Relaxed structures from a DFT study of Br on S's site in free-standing monolayer 2H-MoS2

They can include metastable forms and reference structures, such as a clean host or a free molecule. Learned potentials proposed many of the starting structures, and made any amorphous part.

A slab (BrMo36S71, charge -1, net moment 2 μB), relaxed in rev-vdW-DF2:
108
Lattice="19.0201 0 0 -9.5101 16.4719 0 0 0 19" pbc="T T F"
S 3.17 1.832 7.734
S 6.337 1.828 7.716
S 9.51 1.827 7.709
S 12.682 1.828 7.716
S 15.85 1.832 7.733
S -1.586 4.575 7.733
S 1.586 4.575 7.734
S 4.75 4.573 7.72
S 7.923 4.574 7.707
S 11.096 4.574 7.706
S 14.27 4.573 7.719
S -3.166 7.32 7.716
S 0 7.31 7.727
S 3.166 7.32 7.716
S 6.338 7.32 7.706
S 9.51 7.321 7.703
S 12.682 7.32 7.706
S -4.752 10.068 7.708
S -1.583 10.066 7.712
S 1.583 10.066 7.712
S 4.752 10.068 7.709
S 7.924 10.068 7.706
S 11.096 10.068 7.706
S -6.338 12.815 7.715
S -3.169 12.813 7.712
S 0 12.812 7.712
S 3.169 12.813 7.712
S 6.338 12.815 7.715
S 9.51 12.817 7.718
S -7.925 15.556 7.732
S -4.764 15.563 7.727
S -1.586 15.556 7.712
S 1.586 15.556 7.712
S 4.764 15.563 7.726
S 7.925 15.556 7.732
S 0 1.831 7.837
Mo 3.168 0.001 9.307
Mo 15.852 0.001 9.307
Mo 4.762 2.745 9.292
Mo 7.929 2.746 9.276
Mo 11.091 2.746 9.276
Mo 14.258 2.745 9.292
Mo 1.644 2.779 9.315
Mo 17.376 2.78 9.315
Mo -3.173 5.497 9.292
Mo 0 5.489 9.307
Mo 3.173 5.497 9.292
Mo 6.343 5.492 9.276
Mo 9.51 5.49 9.271
Mo 12.677 5.492 9.276
Mo -4.758 8.24 9.275
Mo -1.582 8.243 9.284
Mo 1.582 8.243 9.284
Mo 4.758 8.24 9.276
Mo 7.924 8.237 9.271
Mo 11.096 8.237 9.271
Mo -6.339 10.977 9.275
Mo -3.168 10.983 9.278
Mo 0 10.982 9.279
Mo 3.168 10.983 9.279
Mo 6.338 10.977 9.276
Mo 9.51 10.978 9.275
Mo -7.92 13.721 9.291
Mo -4.748 13.726 9.284
Mo -1.585 13.727 9.279
Mo 1.585 13.727 9.279
Mo 4.747 13.726 9.284
Mo 7.92 13.721 9.291
Mo 9.51 16.403 9.311
Mo -3.166 16.466 9.284
Mo 0 16.47 9.279
Mo 3.166 16.466 9.284
S 9.51 1.83 10.843
S 7.929 4.577 10.841
S 11.091 4.577 10.841
S 6.343 7.323 10.841
S 9.51 7.321 10.837
S 12.677 7.323 10.84
S -4.755 10.067 10.843
S -1.585 10.072 10.849
S 1.585 10.072 10.849
S 4.755 10.067 10.843
S 7.925 10.063 10.84
S 11.095 10.063 10.84
S -3.165 12.809 10.849
S 0 12.812 10.847
S 3.165 12.809 10.849
S -1.58 15.554 10.849
S 1.58 15.554 10.849
S 3.208 1.833 10.878
S 6.354 1.827 10.851
S 12.666 1.828 10.851
S 15.812 1.834 10.878
S -1.608 4.607 10.878
S 1.607 4.607 10.878
S 4.767 4.583 10.852
S 14.253 4.583 10.851
S -3.175 7.335 10.85
S 0 7.331 10.857
S 3.174 7.335 10.851
S -6.331 12.801 10.85
S 6.331 12.801 10.85
S 9.51 12.798 10.85
S -7.91 15.523 10.877
S 7.91 15.523 10.877
S -4.747 15.552 10.857
S 4.747 15.552 10.856
Br -0.001 1.835 11.297
